Relaxed structures: Li2MgSiS4

Biaxial strain was applied to Li2MgSiS4 in the (001) plane. Positive strain is tensile. The atoms and the rest of the lattice relaxed, so that the only stress is the imposed one.

Li2MgSiS4 (I-4), relaxed in PBEsol (VASP):
{"group": "I-4", "cell": {"a": 5.573, "c": 10.306}, "sites": [["Li", "2a", 0, 0, 0], ["Li", "2d", 0, 0.5, 0.75], ["Mg", "2b", 0, 0, 0.5], ["S", "8g", 0.2199, 0.2723, 0.1333], ["Si", "2c", 0, 0.5, 0.25]]}

Li2MgSiS4 (I-4), -2% biaxial strain in the (001) plane, relaxed in HSE06 (VASP):
{"group": "I-4", "cell": {"a": 5.473, "c": 10.623}, "sites": [["Li", "2a", 0, 0, 0], ["Li", "2d", 0, 0.5, 0.75], ["Mg", "2b", 0, 0, 0.5], ["S", "8g", 0.2209, 0.2724, 0.1345], ["Si", "2c", 0, 0.5, 0.25]]}

Li2MgSiS4 (I-4), -2% biaxial strain in the (001) plane, relaxed in PBEsol (VASP):
{"group": "I-4", "cell": {"a": 5.461, "c": 10.583}, "sites": [["Li", "2a", 0, 0, 0], ["Li", "2d", 0, 0.5, 0.75], ["Mg", "2b", 0, 0, 0.5], ["S", "8g", 0.2213, 0.2694, 0.1341], ["Si", "2c", 0, 0.5, 0.25]]}

Li2MgSiS4 (I-4), -2% biaxial strain in the (001) plane, relaxed in r2SCAN (VASP):
{"group": "I-4", "cell": {"a": 5.474, "c": 10.618}, "sites": [["Li", "2a", 0, 0, 0], ["Li", "2d", 0, 0.5, 0.75], ["Mg", "2b", 0, 0, 0.5], ["S", "8g", 0.2213, 0.2721, 0.1342], ["Si", "2c", 0, 0.5, 0.25]]}

Li2MgSiS4 (I-4), -1% biaxial strain in the (001) plane, relaxed in HSE06 (VASP):
{"group": "I-4", "cell": {"a": 5.529, "c": 10.497}, "sites": [["Li", "2a", 0, 0, 0], ["Li", "2d", 0, 0.5, 0.75], ["Mg", "2b", 0, 0, 0.5], ["S", "8g", 0.2202, 0.2739, 0.1341], ["Si", "2c", 0, 0.5, 0.25]]}

Li2MgSiS4 (I-4), -1% biaxial strain in the (001) plane, relaxed in PBEsol (VASP):
{"group": "I-4", "cell": {"a": 5.517, "c": 10.447}, "sites": [["Li", "2a", 0, 0, 0], ["Li", "2d", 0, 0.5, 0.75], ["Mg", "2b", 0, 0, 0.5], ["S", "8g", 0.2206, 0.2709, 0.1337], ["Si", "2c", 0, 0.5, 0.25]]}

Li2MgSiS4 (I-4), -1% biaxial strain in the (001) plane, relaxed in r2SCAN (VASP):
{"group": "I-4", "cell": {"a": 5.53, "c": 10.491}, "sites": [["Li", "2a", 0, 0, 0], ["Li", "2d", 0, 0.5, 0.75], ["Mg", "2b", 0, 0, 0.5], ["S", "8g", 0.2206, 0.2736, 0.1338], ["Si", "2c", 0, 0.5, 0.25]]}

Li2MgSiS4 (I-4), +1% biaxial strain in the (001) plane, relaxed in HSE06 (VASP):
{"group": "I-4", "cell": {"a": 5.641, "c": 10.233}, "sites": [["Li", "2a", 0, 0, 0], ["Li", "2d", 0, 0.5, 0.75], ["Mg", "2b", 0, 0, 0.5], ["S", "8g", 0.2188, 0.2769, 0.1332], ["Si", "2c", 0, 0.5, 0.25]]}

Li2MgSiS4 (I-4), +1% biaxial strain in the (001) plane, relaxed in PBEsol (VASP):
{"group": "I-4", "cell": {"a": 5.628, "c": 10.161}, "sites": [["Li", "2a", 0, 0, 0], ["Li", "2d", 0, 0.5, 0.75], ["Mg", "2b", 0, 0, 0.5], ["S", "8g", 0.2192, 0.2737, 0.1328], ["Si", "2c", 0, 0.5, 0.25]]}

Li2MgSiS4 (I-4), +1% biaxial strain in the (001) plane, relaxed in r2SCAN (VASP):
{"group": "I-4", "cell": {"a": 5.641, "c": 10.218}, "sites": [["Li", "2a", 0, 0, 0], ["Li", "2d", 0, 0.5, 0.75], ["Mg", "2b", 0, 0, 0.5], ["S", "8g", 0.2193, 0.2766, 0.1329], ["Si", "2c", 0, 0.5, 0.25]]}

Li2MgSiS4 (I-4), +2% biaxial strain in the (001) plane, relaxed in HSE06 (VASP):
{"group": "I-4", "cell": {"a": 5.697, "c": 10.095}, "sites": [["Li", "2a", 0, 0, 0], ["Li", "2d", 0, 0.5, 0.75], ["Mg", "2b", 0, 0, 0.5], ["S", "8g", 0.218, 0.2784, 0.1327], ["Si", "2c", 0, 0.5, 0.25]]}

Li2MgSiS4 (I-4), +2% biaxial strain in the (001) plane, relaxed in PBEsol (VASP):
{"group": "I-4", "cell": {"a": 5.684, "c": 10.011}, "sites": [["Li", "2a", 0, 0, 0], ["Li", "2d", 0, 0.5, 0.75], ["Mg", "2b", 0, 0, 0.5], ["S", "8g", 0.2185, 0.2751, 0.1322], ["Si", "2c", 0, 0.5, 0.25]]}

Li2MgSiS4 (I-4), +2% biaxial strain in the (001) plane, relaxed in r2SCAN (VASP):
{"group": "I-4", "cell": {"a": 5.697, "c": 10.074}, "sites": [["Li", "2a", 0, 0, 0], ["Li", "2d", 0, 0.5, 0.75], ["Mg", "2b", 0, 0, 0.5], ["S", "8g", 0.2185, 0.278, 0.1324], ["Si", "2c", 0, 0.5, 0.25]]}

Li2MgSiS4 (I-4), +2% biaxial strain in the (001) plane, other dimensions held, relaxed in HSE06 (VASP):
{"group": "I-4", "cell": {"a": 5.697, "c": 10.367}, "sites": [["Li", "2a", 0, 0, 0], ["Li", "2d", 0, 0.5, 0.75], ["Mg", "2b", 0, 0, 0.5], ["S", "8g", 0.2183, 0.2806, 0.1335], ["Si", "2c", 0, 0.5, 0.25]]}

Li2MgSiS4 (I-4), +2% biaxial strain in the (001) plane, other dimensions held, relaxed in PBEsol (VASP):
{"group": "I-4", "cell": {"a": 5.684, "c": 10.307}, "sites": [["Li", "2a", 0, 0, 0], ["Li", "2d", 0, 0.5, 0.75], ["Mg", "2b", 0, 0, 0.5], ["S", "8g", 0.2187, 0.2774, 0.1331], ["Si", "2c", 0, 0.5, 0.25]]}

Li2MgSiS4 (I-4), +2% biaxial strain in the (001) plane, other dimensions held, relaxed in r2SCAN (VASP):
{"group": "I-4", "cell": {"a": 5.697, "c": 10.356}, "sites": [["Li", "2a", 0, 0, 0], ["Li", "2d", 0, 0.5, 0.75], ["Mg", "2b", 0, 0, 0.5], ["S", "8g", 0.2187, 0.2801, 0.1332], ["Si", "2c", 0, 0.5, 0.25]]}
